Relaxed point defects in Ga4SnSb2Te (I-42m)

Each is one defect in a periodic cell, named by the atoms that it adds and removes. Nearby atoms may have rearranged, and its site needn't be the most stable one. Unless it was free, the lattice is the bulk crystal's, which may come from another functional.

One Ga vacancy (Ga23Sb12Sn6Te6, charge -3), loosely relaxed in r2SCAN:
47
Lattice="3.0797 -9.239 -6.1925 3.0797 9.239 -6.1925 9.239 -3.0797 6.1925" pbc="T T T"
Sn 6.168 0.009 -12.306
Sb 6.185 -3.03 -9.263
Sb 9.151 0.214 -9.067
Sb 6.373 2.959 -9.049
Ga 10.717 -1.541 -7.851
Ga 4.614 4.54 -7.857
Ga 7.776 -4.561 -7.759
Ga 4.599 -1.555 -7.676
Sn 8.901 2.745 -6.602
Te 6.169 -6.154 -6.171
Sn 3.084 -3.089 -6.172
Sn 9.254 -3.033 -6.206
Te 6.202 0.056 -6.191
Sn 3.11 3.101 -6.207
Te 6.141 6.158 -6.182
Ga 10.596 1.707 -4.793
Ga 7.87 4.445 -4.787
Ga 4.575 1.551 -4.653
Ga 7.726 -7.827 -4.565
Ga 10.724 -4.523 -4.614
Ga 7.696 -1.576 -4.646
Ga 4.474 -4.609 -4.547
Ga 14.022 -1.476 -4.528
Ga 4.688 7.867 -4.528
Sb 9.24 -6.148 -3.107
Sb 6.157 -3.098 -3.097
Sb 12.359 -3.056 -3.081
Sb 3.077 -0.006 -3.083
Sb 9.247 0.011 -3.13
Sb 6.169 3.091 -3.129
Sb 12.266 3.065 -3.129
Sb 9.237 6.114 -3.123
Ga 10.827 -7.63 -1.568
Ga 4.676 -1.515 -1.561
Ga 10.836 -1.464 -1.574
Ga 7.633 1.474 -1.592
Ga 10.874 4.707 -1.56
Ga 7.551 -4.775 -1.509
Ga 1.485 1.478 -1.538
Te 9.255 -9.243 0.003
Te 9.233 -3.093 -0.015
Sn 6.148 -0.001 0.009
Te 9.249 3.087 0.004
Ga 10.818 -4.683 1.574
Ga 7.646 -1.496 1.565
Ga 10.879 1.502 1.578
Sb 9.253 0.009 3.101

One Ga vacancy (Ga23Sb12Sn6Te6, charge -2, atomic moments summing to 0.6 μB), relaxed in r2SCAN:
47
Lattice="3.0797 -9.239 -6.1925 3.0797 9.239 -6.1925 9.239 -3.0797 6.1925" pbc="T T T"
Sn 6.156 0.03 -12.308
Ga 7.73 -1.32 -10.665
Sb 6.184 -3.021 -9.242
Sb 6.36 2.983 -9.051
Sb 9.195 0.26 -9.018
Ga 10.712 -1.568 -7.867
Ga 4.589 4.532 -7.864
Ga 7.771 -4.555 -7.738
Ga 4.615 -1.523 -7.666
Sn 9.046 2.839 -6.5
Te 6.17 -6.16 -6.161
Sn 3.094 -3.076 -6.193
Sn 9.257 -3.028 -6.195
Te 6.242 0.106 -6.191
Sn 3.108 3.094 -6.19
Te 6.108 6.18 -6.169
Ga 7.737 4.442 -4.782
Ga 7.676 -1.571 -4.659
Ga 10.625 1.614 -4.742
Ga 7.743 -7.839 -4.584
Ga 4.454 -4.606 -4.565
Ga 10.753 -4.503 -4.615
Ga 4.559 1.522 -4.648
Ga 14.02 -1.454 -4.527
Sb 9.216 6.076 -3.167
Sb 9.277 -6.165 -3.147
Sb 6.139 -3.105 -3.116
Sb 12.379 -3.036 -3.075
Sb 3.059 -0.027 -3.073
Sb 9.236 -0.023 -3.123
Sb 6.132 3.068 -3.113
Sb 12.255 3.056 -3.134
Ga 10.841 -7.638 -1.569
Ga 7.599 -4.76 -1.634
Ga 4.674 -1.523 -1.553
Ga 10.836 -1.476 -1.563
Ga 7.65 1.478 -1.594
Ga 10.86 4.7 -1.567
Ga 1.489 1.478 -1.536
Te 9.259 -9.264 -0.021
Te 9.209 -3.124 -0.032
Sn 6.16 -0.001 -0.012
Te 9.256 3.092 0
Ga 7.636 -1.51 1.548
Ga 10.813 -4.701 1.565
Ga 10.878 1.506 1.581
Sb 9.25 -0.007 3.098

One interstitial Te atom (Ga24Sb12Sn6Te7, charge -2), relaxed in r2SCAN:
49
Lattice="3.0797 -9.239 -6.1925 3.0797 9.239 -6.1925 9.239 -3.0797 6.1925" pbc="T T T"
Sb 9.229 0.032 -9.265
Sb 6.093 3.082 -9.261
Sb 6.639 -3.155 -8.727
Ga 4.509 -1.65 -7.949
Ga 4.46 4.602 -7.765
Ga 10.711 -1.582 -7.748
Ga 7.693 1.596 -7.727
Ga 8.125 -4.912 -7.52
Sn 3.142 -3.077 -6.244
Te 6.119 -0.071 -6.218
Te 12.295 0.007 -6.174
Sn 9.173 3.08 -6.156
Te 6.151 -6.237 -6.127
Sn 9.505 -3.257 -6.103
Sn 15.165 -3.322 -6.022
Ga 7.709 -1.839 -4.853
Ga 4.38 1.541 -4.829
Ga 7.71 4.62 -4.656
Ga 7.798 -7.755 -4.603
Ga 4.529 -4.576 -4.599
Ga 10.664 1.587 -4.61
Ga 13.777 -1.621 -4.518
Ga 4.523 7.64 -4.481
Te 13.076 -5.483 -4.311
Ga 10.777 -4.271 -4.094
Ga 1.959 4.519 -3.94
Sb 9.061 -0.137 -3.333
Sb 6.031 3.033 -3.349
Sb 6.152 -3.113 -3.098
Sb 3.048 0 -3.069
Sb 9.22 -6.148 -3.011
Sb 12.215 -2.636 -2.616
Ga 7.446 1.39 -1.993
Ga 10.751 4.682 -1.793
Ga 4.685 -1.475 -1.571
Ga 10.837 -7.661 -1.534
Ga 7.591 -4.703 -1.522
Ga 10.508 -1.115 -1.391
Ga 1.367 1.27 -1.372
Te 9.493 2.579 -0.91
Sn 6.186 0.086 -0.088
Te 3.044 -3.051 -0.041
Te 9.199 -3.066 0.028
Sn 12.119 0.233 0.128
Ga 10.925 -4.673 1.496
Ga 7.671 -1.369 1.516
Sb 9.273 -6.112 2.96
Sb 6.118 -2.961 2.994
Sb 9.272 -0.1 3.26

One interstitial Te atom (Ga24Sb12Sn6Te7, charge -1, atomic moments summing to 0.5 μB), relaxed in r2SCAN:
49
Lattice="3.0797 -9.239 -6.1925 3.0797 9.239 -6.1925 9.239 -3.0797 6.1925" pbc="T T T"
Sb 9.203 -0.009 -9.256
Sb 6.089 3.069 -9.261
Sb 6.522 -3.14 -8.849
Ga 4.566 -1.618 -7.873
Ga 4.469 4.604 -7.771
Ga 10.716 -1.604 -7.746
Ga 7.696 1.586 -7.735
Ga 8.005 -4.792 -7.482
Sn 3.147 -3.086 -6.251
Te 6.138 -0.044 -6.167
Te 12.287 -0.01 -6.168
Te 6.13 -6.227 -6.108
Sn 15.21 -3.287 -6.075
Sn 9.445 -3.193 -6.079
Sn 9.158 3.07 -6.145
Ga 7.728 -1.749 -4.755
Ga 4.449 1.589 -4.75
Ga 7.75 -7.771 -4.578
Ga 4.524 -4.572 -4.584
Ga 13.805 -1.631 -4.555
Ga 10.688 1.598 -4.62
Ga 7.701 4.612 -4.642
Te 12.962 -5.546 -4.536
Ga 4.525 7.646 -4.539
Ga 10.685 -4.361 -4.143
Sb 9.112 -0.072 -3.235
Sb 6.037 3.102 -3.243
Sb 6.149 -3.099 -3.083
Sb 3.07 0.015 -3.072
Sb 9.17 -6.181 -2.974
Sb 12.239 -2.763 -2.717
Ga 7.424 1.421 -1.87
Ga 10.849 4.719 -1.864
Ga 4.684 -1.47 -1.568
Ga 10.818 -7.667 -1.512
Ga 7.565 -4.696 -1.502
Ga 10.606 -1.204 -1.382
Ga 1.406 1.294 -1.393
Te 9.625 2.548 -0.998
Te 3.051 -3.06 -0.04
Te 9.204 -3.069 0.026
Sn 6.158 0.063 -0.031
Sn 12.174 0.197 0.129
Ga 10.959 -4.634 1.466
Ga 7.672 -1.393 1.528
Ga 11.105 1.393 2.196
Sb 9.335 -6.11 2.914
Sb 6.119 -2.978 2.993
Sb 9.237 -0.114 3.28

One interstitial Sb atom (Ga24Sb13Sn6Te6, charge +1), relaxed in r2SCAN:
49
Lattice="3.0797 -9.239 -6.1925 3.0797 9.239 -6.1925 9.239 -3.0797 6.1925" pbc="T T T"
Sb 6.286 -2.825 -9.24
Ga 7.769 -4.457 -7.779
Ga 10.731 -1.492 -7.78
Ga 7.7 1.597 -7.758
Ga 4.54 4.532 -7.75
Ga 4.538 -1.514 -7.749
Te 6.206 -6.106 -6.215
Sn 9.283 -3.025 -6.21
Te 6.135 0.023 -6.165
Sn 9.213 3.045 -6.222
Sn 3.153 -3.058 -6.139
Ga 4.584 -4.613 -4.655
Ga 7.76 -1.575 -4.654
Ga 7.691 4.545 -4.731
Ga 4.64 7.909 -4.684
Ga 7.739 -7.688 -4.649
Ga 10.79 -4.475 -4.649
Ga 13.91 -1.569 -4.623
Ga 4.514 1.581 -4.632
Ga 10.679 1.599 -4.609
Sb 9.273 -6.144 -3.224
Sb 6.16 -3.096 -3.159
Sb 6.051 3.185 -3.194
Sb 6.185 -9.136 -3.108
Sb 3.071 -6.147 -3.098
Sb 12.306 -2.993 -3.065
Sb 3.065 0.028 -3.052
Sb 9.167 0.028 -3.077
Sb 12.294 3.046 -3.064
Sb 9.107 6.011 -3.017
Ga 7.552 -4.846 -1.757
Ga 7.51 1.602 -1.696
Ga 4.661 -1.566 -1.62
Ga 1.492 1.561 -1.566
Ga 10.733 -1.472 -1.501
Ga 10.851 4.659 -1.536
Ga 10.706 -7.428 -1.43
Te 9.414 -3.595 -0.244
Sn 5.993 0.111 -0.104
Sn 12.301 -12.246 -0.03
Te 9.228 -9.193 0.019
Te 3.045 -3.055 -0.026
Sn 12.269 0.012 0.047
Te 9.245 3.14 -0.006
Sb 8.648 -0.157 0.797
Ga 7.746 -2.382 1.453
Ga 11.045 1.74 1.641
Ga 10.934 -4.79 1.703
Sb 9.444 0.472 3.405

One interstitial Sb atom (Ga24Sb13Sn6Te6, charge +3), relaxed in r2SCAN:
49
Lattice="3.0797 -9.239 -6.1925 3.0797 9.239 -6.1925 9.239 -3.0797 6.1925" pbc="T T T"
Sb 6.139 3.1 -9.263
Sb 6.254 -2.971 -9.199
Ga 7.743 1.629 -7.76
Ga 4.58 4.647 -7.797
Ga 7.736 -4.548 -7.689
Ga 4.582 -1.564 -7.713
Ga 10.682 -1.499 -7.715
Te 6.15 -6.166 -6.175
Sn 3.102 -3.078 -6.188
Sn 9.254 -3.04 -6.179
Sn 15.36 -3.047 -6.165
Te 6.166 0.031 -6.173
Sn 3.131 3.111 -6.213
Sn 9.208 3.097 -6.183
Te 6.136 6.184 -6.17
Ga 13.926 -1.496 -4.659
Ga 7.756 -7.684 -4.583
Ga 4.542 -4.586 -4.626
Ga 10.69 -4.529 -4.599
Ga 7.672 -1.643 -4.638
Ga 4.495 1.516 -4.621
Ga 10.722 1.655 -4.628
Ga 7.717 4.569 -4.645
Ga 4.589 7.832 -4.636
Sb 12.444 -3.131 -3.191
Sb 9.199 -0.015 -3.17
Sb 5.996 3.157 -3.183
Sb 6.16 -9.178 -3.086
Sb 9.252 -6.126 -3.076
Sb 6.138 -3.129 -3.096
Sb 3.075 -0.049 -3.066
Sb 9.094 6.091 -2.961
Ga 10.964 -1.563 -1.724
Ga 7.44 1.543 -1.728
Ga 7.622 -4.692 -1.574
Ga 4.657 -1.571 -1.598
Ga 10.852 4.7 -1.564
Ga 10.816 -7.591 -1.547
Ga 1.523 1.445 -1.541
Te 9.226 -9.184 0.01
Te 9.248 -3.112 0.011
Sn 6.049 -0.04 0.03
Sb 9.21 0.039 -0.016
Te 9.212 3.119 -0.014
Ga 10.863 -4.715 1.59
Ga 7.49 -1.603 1.719
Ga 10.974 1.566 1.735
Sb 9.214 -6.121 3.099
Sb 9.231 -0.02 3.18

One interstitial Sb atom (Ga24Sb13Sn6Te6, charge -1), loosely relaxed in r2SCAN:
49
Lattice="3.0797 -9.239 -6.1925 3.0797 9.239 -6.1925 9.239 -3.0797 6.1925" pbc="T T T"
Sb 6.114 -3.221 -9.442
Ga 4.403 -1.646 -8.249
Ga 7.933 1.705 -8.052
Ga 7.616 -4.49 -7.694
Ga 10.724 -1.655 -7.745
Ga 4.613 4.441 -7.735
Te 5.671 0.565 -7.445
Sn 9.102 -3.014 -6.188
Sn 3.233 -2.859 -6.223
Te 6.169 6.087 -6.151
Te 6.143 -6.165 -6.131
Sn 15.297 -3.127 -6.081
Sn 3.293 2.821 -6.092
Sn 9.183 2.934 -6.099
Sb 5.642 -0.702 -5.029
Ga 10.511 -4.662 -4.793
Ga 4.684 -4.371 -4.681
Ga 7.816 -7.785 -4.64
Ga 13.837 -1.58 -4.594
Ga 10.76 1.528 -4.563
Ga 7.718 4.479 -4.569
Ga 4.556 7.694 -4.634
Ga 7.959 -1.574 -4.351
Ga 4.602 1.54 -4.17
Sb 3.154 -6.015 -3.286
Sb 12.042 -3.108 -3.336
Sb 6.24 -9.322 -3.18
Sb 12.373 3.017 -3.051
Sb 9.24 6.081 -3.068
Sb 9.207 -6.185 -3.04
Sb 6.258 -3.146 -2.898
Sb 9.412 0.014 -2.873
Sb 6.175 3.161 -2.861
Sb 2.923 0.04 -2.794
Ga 10.888 -7.554 -1.466
Ga 4.656 -1.513 -1.49
Ga 7.698 1.477 -1.505
Ga 10.848 4.606 -1.543
Ga 7.64 -4.803 -1.385
Ga 10.929 -1.627 -1.433
Ga 1.31 1.522 -1.384
Te 9.233 -9.244 -0.023
Sn 6.205 -0.036 0.012
Te 9.233 -3.134 0.116
Te 9.256 3.019 0.062
Ga 10.861 1.267 1.451
Ga 7.634 -1.499 1.646
Ga 10.915 -4.647 1.672
Sb 9.212 0.02 3.161

One interstitial Sb atom (Ga24Sb13Sn6Te6, charge -3), loosely relaxed in r2SCAN:
49
Lattice="3.0797 -9.239 -6.1925 3.0797 9.239 -6.1925 9.239 -3.0797 6.1925" pbc="T T T"
Sn 6.09 -0.16 -12.222
Sb 9.199 -0.02 -9.251
Sb 6.077 3.089 -9.235
Sb 6.22 -3.198 -9.086
Ga 4.615 -1.571 -7.759
Ga 10.739 -1.54 -7.673
Ga 7.738 1.628 -7.734
Ga 4.482 4.667 -7.744
Ga 7.791 -4.706 -7.619
Sn 9.365 -3.232 -6.194
Te 6.18 -0.024 -6.176
Te 6.144 -6.251 -6.073
Sn 9.128 3.094 -6.044
Ga 7.72 -1.837 -4.76
Ga 4.424 1.621 -4.806
Ga 4.475 -4.55 -4.597
Ga 13.838 -1.582 -4.624
Ga 10.734 1.588 -4.617
Ga 7.64 4.606 -4.562
Ga 4.517 7.592 -4.511
Ga 7.796 -7.662 -4.443
Ga 10.638 -4.524 -4.343
Sb 9.169 -0.178 -3.336
Sb 5.976 3.082 -3.222
Sb 6.016 -2.979 -3.053
Sb 3.211 -0.034 -3.068
Sb 12.3 -2.998 -2.968
Sb 8.946 -5.928 -2.795
Ga 11.056 -7.389 -2.043
Ga 7.569 1.425 -1.982
Ga 10.892 4.872 -1.804
Ga 10.719 -1.4 -1.556
Ga 7.33 -4.511 -1.402
Ga 4.886 -1.23 -1.345
Ga 1.638 1.121 -1.326
Te 9.778 2.612 -1.199
Sn 12.345 -6.188 -0.122
Te 9.306 -9.162 -0.028
Te 9.218 -3.076 0.025
Te 3.077 -3.017 -0.007
Sn 12.117 0.158 0.004
Sn 6.529 0.398 0.224
Ga 11.009 -4.66 1.486
Sb 8.566 2.353 1.539
Ga 7.786 -1.426 1.631
Ga 10.834 1.203 2.037
Sb 9.339 -6.029 2.952
Sb 6.088 -2.942 3.013
Sb 9.316 -0.399 3.538

One interstitial Sb atom (Ga24Sb13Sn6Te6, charge +2, atomic moments summing to 0.5 μB), relaxed in r2SCAN:
49
Lattice="3.0797 -9.239 -6.1925 3.0797 9.239 -6.1925 9.239 -3.0797 6.1925" pbc="T T T"
Sb 6.14 3.112 -9.259
Sb 6.21 -2.969 -9.219
Ga 7.721 1.619 -7.756
Ga 4.572 4.62 -7.762
Ga 7.743 -4.511 -7.714
Ga 4.566 -1.558 -7.711
Ga 10.693 -1.493 -7.741
Te 6.188 -6.154 -6.186
Sn 3.123 -3.115 -6.187
Sn 9.239 -2.996 -6.185
Te 6.14 0.036 -6.167
Sn 3.11 3.122 -6.166
Sn 9.196 3.078 -6.185
Te 6.134 6.188 -6.164
Ga 7.77 -7.7 -4.6
Ga 4.573 -4.599 -4.627
Ga 10.695 -4.462 -4.613
Ga 7.666 -1.616 -4.632
Ga 13.917 -1.498 -4.643
Ga 4.478 1.518 -4.601
Ga 10.718 1.658 -4.614
Ga 7.714 4.567 -4.645
Ga 4.571 7.834 -4.628
Sb 9.203 -0.005 -3.153
Sb 6.01 3.152 -3.166
Sb 6.153 -9.166 -3.093
Sb 9.281 -6.137 -3.116
Sb 6.166 -3.145 -3.085
Sb 12.408 -3.089 -3.147
Sb 3.055 -0.086 -3.083
Sb 12.273 3.098 -3.032
Sb 9.124 6.125 -3.008
Ga 7.501 1.59 -1.683
Ga 10.834 -7.607 -1.568
Ga 7.642 -4.764 -1.585
Ga 4.663 -1.576 -1.609
Ga 10.91 -1.582 -1.63
Ga 1.549 1.457 -1.548
Ga 10.839 4.755 -1.545
Sn 12.302 -12.249 0.025
Te 9.227 -9.173 0.008
Te 9.266 -3.293 0.025
Sn 6.065 -0.04 0.004
Sb 9.184 0 -0.033
Te 9.204 3.251 0.002
Ga 10.843 -4.816 1.598
Ga 7.556 -1.636 1.633
Ga 10.892 1.617 1.662
Sb 9.25 -0.023 3.154

One interstitial Sn atom (Ga24Sb12Sn7Te6, charge -2), relaxed in r2SCAN:
49
Lattice="3.0797 -9.239 -6.1925 3.0797 9.239 -6.1925 9.239 -3.0797 6.1925" pbc="T T T"
Sb 6.13 -3.258 -9.473
Ga 4.424 -1.66 -8.31
Ga 7.916 1.737 -8.077
Ga 4.592 4.443 -7.758
Ga 7.617 -4.522 -7.697
Ga 10.695 -1.668 -7.735
Te 5.667 0.568 -7.547
Sn 9.092 -3.05 -6.185
Te 12.282 -0.019 -6.226
Te 6.164 6.078 -6.166
Te 6.154 -6.181 -6.102
Sn 15.269 -3.132 -6.066
Sn 3.433 -2.656 -6.091
Sn 3.29 2.816 -6.111
Sn 9.187 2.932 -6.111
Sn 5.581 -0.706 -5.111
Ga 10.49 -4.698 -4.792
Ga 4.728 -4.371 -4.655
Ga 7.86 -7.782 -4.602
Ga 13.795 -1.585 -4.583
Ga 10.728 1.487 -4.565
Ga 7.719 4.477 -4.577
Ga 4.558 7.693 -4.641
Ga 7.878 -1.593 -4.425
Ga 4.608 1.509 -4.22
Sb 3.135 -5.99 -3.326
Sb 12.006 -3.125 -3.34
Sb 6.236 -9.314 -3.179
Sb 12.344 3.007 -3.07
Sb 9.229 6.095 -3.072
Sb 9.265 -6.21 -2.981
Sb 6.288 -3.145 -2.876
Sb 9.359 -0.034 -2.911
Sb 6.162 3.149 -2.886
Sb 2.932 0.077 -2.761
Ga 10.836 4.606 -1.552
Ga 4.667 -1.511 -1.497
Ga 7.683 1.464 -1.535
Ga 7.662 -4.806 -1.378
Ga 10.906 -1.624 -1.442
Ga 11.002 -7.478 -1.291
Ga 1.297 1.522 -1.348
Sn 6.213 -0.034 0.02
Te 9.247 3.004 0.042
Te 9.24 -3.135 0.134
Ga 10.845 1.235 1.43
Ga 10.915 -4.615 1.721
Ga 7.653 -1.469 1.672
Sb 9.219 0.05 3.208

One interstitial Sn atom (Ga24Sb12Sn7Te6, charge -4), loosely relaxed in r2SCAN:
49
Lattice="3.0797 -9.239 -6.1925 3.0797 9.239 -6.1925 9.239 -3.0797 6.1925" pbc="T T T"
Sb 6.098 3.106 -9.274
Sb 6.667 -3.217 -8.707
Ga 4.577 -1.643 -8.05
Ga 4.429 4.595 -7.757
Ga 10.716 -1.548 -7.74
Ga 7.685 1.605 -7.742
Ga 8.213 -4.884 -7.442
Sn 3.22 -3.036 -6.285
Te 6.112 -0.054 -6.238
Sn 9.185 3.076 -6.169
Te 6.188 -6.2 -6.131
Sn 9.553 -3.19 -6.046
Sn 14.873 -3.636 -5.815
Ga 7.683 -1.81 -4.895
Ga 4.32 1.54 -4.839
Ga 7.699 4.598 -4.669
Ga 7.803 -7.713 -4.597
Ga 4.559 -4.562 -4.622
Ga 10.683 1.565 -4.649
Sn 13.044 -5.517 -4.492
Ga 13.759 -1.623 -4.488
Ga 4.536 7.572 -4.462
Ga 10.869 -4.255 -4.126
Sb 9.096 -0.148 -3.348
Sb 6.002 3.058 -3.339
Sb 6.149 -9.191 -3.093
Sb 6.172 -3.099 -3.097
Sb 9.267 -6.118 -3.032
Sb 2.993 0.029 -3.026
Sb 12.223 -2.625 -2.576
Ga 7.425 1.365 -2.043
Ga 10.73 4.695 -1.904
Ga 10.909 -7.641 -1.567
Ga 4.685 -1.452 -1.609
Ga 7.615 -4.708 -1.528
Ga 10.524 -1.097 -1.369
Ga 1.259 1.104 -1.099
Te 9.462 2.621 -0.935
Te 3.059 -3.053 -0.079
Sn 6.177 0.108 -0.095
Te 9.278 -9.203 0.001
Te 9.205 -3.056 0.037
Sn 12.072 0.291 0.189
Ga 10.977 -4.668 1.487
Ga 7.686 -1.322 1.522
Ga 11.102 1.482 2.3
Sb 9.282 -6.118 2.92
Sb 6.079 -2.928 2.941
Sb 9.305 -0.202 3.347

One interstitial Sn atom (Ga24Sb12Sn7Te6, charge +1, atomic moments summing to 0.6 μB), relaxed in r2SCAN:
49
Lattice="3.0797 -9.239 -6.1925 3.0797 9.239 -6.1925 9.239 -3.0797 6.1925" pbc="T T T"
Sn 6.146 0.038 -12.357
Sb 6.157 3.099 -9.267
Sb 6.217 -2.981 -9.201
Ga 7.746 1.619 -7.753
Ga 4.584 4.612 -7.778
Ga 7.748 -4.527 -7.71
Ga 4.568 -1.558 -7.712
Ga 10.689 -1.533 -7.735
Te 6.171 -6.142 -6.178
Sn 3.102 -3.076 -6.172
Sn 9.25 -3.035 -6.169
Te 6.162 0.034 -6.172
Sn 3.139 3.112 -6.189
Te 6.138 6.195 -6.171
Ga 7.702 4.564 -4.651
Ga 7.746 -7.698 -4.603
Ga 4.558 -4.579 -4.628
Ga 10.705 -4.523 -4.615
Ga 7.687 -1.619 -4.648
Ga 13.924 -1.527 -4.642
Ga 4.491 1.522 -4.626
Ga 10.72 1.648 -4.645
Ga 4.573 7.813 -4.619
Sb 9.212 0.009 -3.18
Sb 6.004 3.154 -3.176
Sb 6.161 -9.184 -3.083
Sb 9.255 -6.137 -3.091
Sb 6.146 -3.099 -3.093
Sb 12.402 -3.105 -3.147
Sb 3.054 -0.047 -3.078
Sb 12.288 3.092 -3.059
Sb 9.127 6.097 -2.997
Ga 10.922 -1.536 -1.678
Ga 7.462 1.536 -1.733
Ga 7.618 -4.707 -1.597
Ga 4.649 -1.538 -1.59
Ga 10.825 -7.596 -1.545
Ga 1.522 1.459 -1.538
Ga 10.843 4.708 -1.546
Te 9.235 -9.198 0.008
Sn 6.136 -6.131 0.004
Te 9.25 -3.195 0.023
Sn 6.064 -0.012 0.015
Sn 9.209 0.012 -0.001
Te 9.211 3.161 -0.011
Ga 10.827 -4.748 1.593
Ga 7.508 -1.589 1.681
Ga 10.943 1.559 1.697
Sb 9.241 -0.005 3.193

One interstitial Sn atom (Ga24Sb12Sn7Te6, charge -1, atomic moments summing to 0.5 μB), loosely relaxed in r2SCAN:
49
Lattice="3.0797 -9.239 -6.1925 3.0797 9.239 -6.1925 9.239 -3.0797 6.1925" pbc="T T T"
Sb 6.138 -3.221 -9.397
Ga 4.484 -1.602 -8.171
Ga 7.987 1.776 -8.077
Ga 7.695 -4.586 -7.756
Ga 10.729 -1.63 -7.739
Ga 4.618 4.463 -7.737
Te 5.706 0.683 -7.528
Sn 9.169 -3.101 -6.228
Te 6.178 -6.144 -6.107
Sn 3.28 -2.776 -6.124
Sn 3.217 2.868 -6.141
Sn 9.225 2.962 -6.1
Te 6.164 6.092 -6.136
Sn 15.276 -3.117 -6.046
Sn 5.558 -0.753 -5.194
Ga 10.569 -4.686 -4.776
Ga 4.726 -4.351 -4.655
Ga 7.848 -7.767 -4.599
Ga 13.826 -1.562 -4.555
Ga 10.728 1.492 -4.558
Ga 7.713 4.465 -4.58
Ga 4.551 7.705 -4.613
Ga 7.848 -1.705 -4.495
Ga 4.442 1.441 -4.289
Sb 3.165 -5.967 -3.303
Sb 12.06 -3.126 -3.285
Sb 6.247 -9.303 -3.173
Sb 9.219 6.077 -3.054
Sb 9.253 -6.163 -3.001
Sb 9.292 -0.075 -2.998
Sb 6.129 3.026 -2.996
Sb 12.324 2.999 -3.036
Sb 6.278 -3.152 -2.858
Sb 2.897 0.023 -2.721
Ga 7.673 1.43 -1.56
Ga 10.857 -1.588 -1.485
Ga 4.678 -1.51 -1.457
Ga 10.839 4.618 -1.53
Ga 10.955 -7.516 -1.435
Ga 7.694 -4.772 -1.345
Ga 1.315 1.544 -1.31
Te 9.247 -9.225 -0.018
Sn 6.22 -0.022 0.047
Te 9.241 2.988 0.016
Te 9.255 -3.097 0.154
Ga 10.854 1.304 1.47
Ga 10.874 -4.64 1.743
Ga 7.634 -1.488 1.692
Sb 9.244 0.028 3.198

Te in place of one Ga atom (Ga23Sb12Sn6Te7, charge +1), relaxed in r2SCAN:
48
Lattice="3.0797 -9.239 -6.1925 3.0797 9.239 -6.1925 9.239 -3.0797 6.1925" pbc="T T T"
Sb 6.183 -3.034 -9.259
Te 7.605 1.484 -7.894
Ga 7.777 -4.54 -7.772
Ga 4.524 -1.603 -7.768
Ga 10.715 -1.625 -7.762
Ga 4.532 4.561 -7.75
Te 6.169 -6.136 -6.253
Sn 9.213 -3.063 -6.17
Sn 15.368 -3.064 -6.181
Sn 3.101 3.042 -6.153
Te 6.142 6.158 -6.193
Te 5.853 -0.348 -5.759
Ga 7.892 -7.614 -4.764
Ga 4.695 -4.396 -4.774
Ga 10.796 -4.479 -4.639
Ga 13.908 -1.557 -4.639
Ga 10.713 1.493 -4.624
Ga 7.687 4.538 -4.643
Ga 4.559 7.777 -4.649
Ga 7.772 -1.664 -4.501
Ga 4.494 1.553 -4.515
Sb 6.391 -9.234 -3.305
Sb 3.064 -5.891 -3.325
Sb 9.323 -6.119 -3.119
Sb 12.353 -3.004 -3.057
Sb 6.143 3.061 -3.074
Sb 12.279 3.06 -3.116
Sb 9.221 6.126 -3.125
Sb 6.183 -3.124 -3.002
Sb 3 -0.024 -3.022
Sb 9.247 -0.028 -3.047
Ga 10.83 -7.698 -1.601
Ga 7.688 -4.735 -1.591
Ga 4.656 -1.488 -1.568
Ga 1.425 1.488 -1.555
Ga 7.673 1.501 -1.572
Ga 10.825 4.671 -1.57
Ga 10.826 -1.491 -1.514
Sn 12.247 -6.152 -0.065
Te 9.23 -9.259 -0.041
Te 9.221 -3.114 0.019
Sn 6.195 -0.021 -0.046
Te 9.254 3.089 0.018
Sn 6.228 -6.137 0.053
Ga 10.825 -4.697 1.574
Ga 7.638 -1.493 1.559
Ga 10.886 1.517 1.564
Sb 9.255 0.002 3.064

Te in place of one Ga atom (Ga23Sb12Sn6Te7, charge +2, atomic moments summing to 0.6 μB), relaxed in r2SCAN:
48
Lattice="3.0797 -9.239 -6.1925 3.0797 9.239 -6.1925 9.239 -3.0797 6.1925" pbc="T T T"
Sb 6.191 -3.056 -9.266
Ga 7.783 -4.548 -7.773
Ga 4.524 -1.634 -7.789
Ga 10.73 -1.618 -7.754
Te 7.652 1.513 -7.844
Ga 4.52 4.567 -7.734
Te 6.169 -6.14 -6.256
Sn 9.234 -3.075 -6.181
Sn 15.368 -3.073 -6.208
Sn 3.085 3.045 -6.155
Te 6.137 6.159 -6.199
Te 5.893 -0.312 -5.835
Ga 7.872 -7.599 -4.744
Ga 4.701 -4.448 -4.748
Ga 13.9 -1.587 -4.654
Ga 4.542 7.768 -4.662
Ga 10.801 -4.499 -4.648
Ga 10.719 1.503 -4.616
Ga 7.678 4.559 -4.634
Ga 7.813 -1.652 -4.526
Ga 4.495 1.571 -4.525
Sb 6.367 -9.248 -3.298
Sb 3.04 -5.934 -3.295
Sb 9.321 -6.114 -3.117
Sb 12.339 -3.024 -3.057
Sb 6.15 3.06 -3.074
Sb 12.276 3.059 -3.106
Sb 9.221 6.132 -3.123
Sb 6.169 -3.093 -3.032
Sb 3.006 -0.036 -3.041
Sb 9.241 -0.013 -3.033
Ga 10.834 -7.689 -1.61
Ga 7.702 -4.689 -1.617
Ga 4.646 -1.484 -1.559
Ga 1.436 1.491 -1.574
Ga 10.808 4.664 -1.574
Ga 10.823 -1.497 -1.518
Ga 7.659 1.508 -1.55
Te 9.233 -9.248 -0.028
Sn 12.249 -6.177 -0.025
Te 9.225 -3.112 0.021
Sn 6.175 -0.024 -0.021
Te 9.255 3.084 0.017
Sn 6.255 -6.084 0.072
Ga 10.813 -4.704 1.578
Ga 7.637 -1.497 1.563
Ga 10.874 1.513 1.566
Sb 9.251 0.003 3.06
